Relaxed surfaces of Co5Ir13Mn2 (P4/mmm)

Miller indices refer to the conventional cell with roughly a = 3.8 Å, c = 18.8 Å. A slab's termination, or an adsorbate's site, needn't be the most stable one. Unless it was free, the lattice is the bulk crystal's, which may come from another functional.

A (001) slab (10 Co, 26 Ir and 4 Mn atoms, net moment 0.9 μB), relaxed in RPBE with the first 32 atoms held:
40
Lattice="3.8228 0 0 0 3.8228 0 0 0 49.9252" pbc="T T F"
Co 0 0 10.87
Ir 1.911 1.911 10.87
Ir 1.911 0 12.766
Ir 0 1.911 12.766
Co 0 0 14.552
Co 1.911 1.911 14.581
Ir 1.911 0 16.376
Ir 0 1.911 16.376
Mn 0 0 18.282
Ir 1.911 1.911 18.286
Ir 1.911 0 20.22
Ir 0 1.911 20.22
Mn 0 0 22.159
Ir 1.911 1.911 22.155
Ir 1.911 0 24.065
Ir 0 1.911 24.065
Co 0 0 25.889
Co 1.911 1.911 25.86
Ir 1.911 0 27.675
Ir 0 1.911 27.675
Co 0 0 29.571
Ir 1.911 1.911 29.571
Ir 1.911 0 31.466
Ir 0 1.911 31.466
Co 0 0 33.252
Co 1.911 1.911 33.281
Ir 1.911 0 35.076
Ir 0 1.911 35.076
Mn 0 0 36.982
Ir 1.911 1.911 36.986
Ir 1.911 0 38.921
Ir 0 1.911 38.921
Co 1.911 1.911 7.228
Co 0 0 7.26
Ir 1.911 0 8.944
Ir 0 1.911 8.944
Ir 1.911 1.911 40.844
Mn 0 0 40.905
Ir 1.911 0 42.686
Ir 0 1.911 42.686

A (001) slab with N added as an adsorbate (20 Co, 52 Ir, 8 Mn and 1 N atoms, net moment 0.1 μB), relaxed in RPBE with the first 72 atoms held:
81
Lattice="3.8228 3.8228 0 -3.8228 3.8228 0 0 0 49.9252" pbc="T T F"
Ir 0 1.911 5.989
Ir -1.911 3.823 5.989
Ir 1.911 3.823 5.989
Ir 0 5.734 5.989
Mn 0 0 7.771
Ir -1.911 1.911 7.831
Ir 1.911 1.911 7.831
Mn 0 3.823 7.771
Ir 0 1.911 9.755
Ir -1.911 3.823 9.755
Ir 1.911 3.823 9.755
Ir 0 5.734 9.755
Mn 0 0 11.693
Ir -1.911 1.911 11.689
Ir 1.911 1.911 11.689
Mn 0 3.823 11.693
Ir 0 1.911 13.599
Ir -1.911 3.823 13.599
Ir 1.911 3.823 13.599
Ir 0 5.734 13.599
Co 0 0 15.423
Co -1.911 1.911 15.394
Co 1.911 1.911 15.394
Co 0 3.823 15.423
Ir 0 1.911 17.209
Ir -1.911 3.823 17.209
Ir 1.911 3.823 17.209
Ir 0 5.734 17.209
Co 0 0 19.105
Ir -1.911 1.911 19.105
Ir 1.911 1.911 19.105
Co 0 3.823 19.105
Ir 0 1.911 21
Ir -1.911 3.823 21
Ir 1.911 3.823 21
Ir 0 5.734 21
Co 0 0 22.786
Co -1.911 1.911 22.815
Co 1.911 1.911 22.815
Co 0 3.823 22.786
Ir 0 1.911 24.61
Ir -1.911 3.823 24.61
Ir 1.911 3.823 24.61
Ir 0 5.734 24.61
Mn 0 0 26.517
Ir -1.911 1.911 26.52
Ir 1.911 1.911 26.52
Mn 0 3.823 26.517
Ir 0 1.911 28.455
Ir -1.911 3.823 28.455
Ir 1.911 3.823 28.455
Ir 0 5.734 28.455
Mn 0 0 30.393
Ir -1.911 1.911 30.389
Ir 1.911 1.911 30.389
Mn 0 3.823 30.393
Ir 0 1.911 32.299
Ir -1.911 3.823 32.299
Ir 1.911 3.823 32.299
Ir 0 5.734 32.299
Co 0 0 34.123
Co -1.911 1.911 34.094
Co 1.911 1.911 34.094
Co 0 3.823 34.123
Ir 0 1.911 35.91
Ir -1.911 3.823 35.91
Ir 1.911 3.823 35.91
Ir 0 5.734 35.91
Co 0 0 37.805
Ir -1.911 1.911 37.805
Ir 1.911 1.911 37.805
Co 0 3.823 37.805
Ir -1.911 3.823 39.586
Ir 0 1.911 39.726
Ir 0 5.734 39.726
Ir 1.911 3.823 39.856
Co -1.911 2.049 41.488
Co -3.678 3.823 41.455
Co -0.145 3.823 41.455
Co -1.911 5.596 41.488
N -1.911 3.823 42.212

A (001) slab with O added as an adsorbate (20 Co, 52 Ir, 8 Mn and 1 O atoms, net moment 0.9 μB), relaxed in RPBE with the first 72 atoms held:
81
Lattice="3.8228 3.8228 0 -3.8228 3.8228 0 0 0 49.9252" pbc="T T F"
Ir 0 1.911 5.989
Ir -1.911 3.823 5.989
Ir 1.911 3.823 5.989
Ir 0 5.734 5.989
Mn 0 0 7.771
Ir -1.911 1.911 7.831
Ir 1.911 1.911 7.831
Mn 0 3.823 7.771
Ir 0 1.911 9.755
Ir -1.911 3.823 9.755
Ir 1.911 3.823 9.755
Ir 0 5.734 9.755
Mn 0 0 11.693
Ir -1.911 1.911 11.689
Ir 1.911 1.911 11.689
Mn 0 3.823 11.693
Ir 0 1.911 13.599
Ir -1.911 3.823 13.599
Ir 1.911 3.823 13.599
Ir 0 5.734 13.599
Co 0 0 15.423
Co -1.911 1.911 15.394
Co 1.911 1.911 15.394
Co 0 3.823 15.423
Ir 0 1.911 17.209
Ir -1.911 3.823 17.209
Ir 1.911 3.823 17.209
Ir 0 5.734 17.209
Co 0 0 19.105
Ir -1.911 1.911 19.105
Ir 1.911 1.911 19.105
Co 0 3.823 19.105
Ir 0 1.911 21
Ir -1.911 3.823 21
Ir 1.911 3.823 21
Ir 0 5.734 21
Co 0 0 22.786
Co -1.911 1.911 22.815
Co 1.911 1.911 22.815
Co 0 3.823 22.786
Ir 0 1.911 24.61
Ir -1.911 3.823 24.61
Ir 1.911 3.823 24.61
Ir 0 5.734 24.61
Mn 0 0 26.517
Ir -1.911 1.911 26.52
Ir 1.911 1.911 26.52
Mn 0 3.823 26.517
Ir 0 1.911 28.455
Ir -1.911 3.823 28.455
Ir 1.911 3.823 28.455
Ir 0 5.734 28.455
Mn 0 0 30.393
Ir -1.911 1.911 30.389
Ir 1.911 1.911 30.389
Mn 0 3.823 30.393
Ir 0 1.911 32.299
Ir -1.911 3.823 32.299
Ir 1.911 3.823 32.299
Ir 0 5.734 32.299
Co 0 0 34.123
Co -1.911 1.911 34.094
Co 1.911 1.911 34.094
Co 0 3.823 34.123
Ir 0 1.911 35.91
Ir -1.911 3.823 35.91
Ir 1.911 3.823 35.91
Ir 0 5.734 35.91
Co 0 0 37.805
Ir -1.911 1.911 37.805
Ir 1.911 1.911 37.805
Co 0 3.823 37.805
Ir -1.911 3.823 39.596
Ir 0 1.911 39.728
Ir 0 5.734 39.728
Ir 1.911 3.823 39.886
Co -1.911 2.046 41.488
Co -3.694 3.823 41.462
Co -0.129 3.823 41.462
Co -1.911 5.6 41.488
O -1.911 3.823 42.444
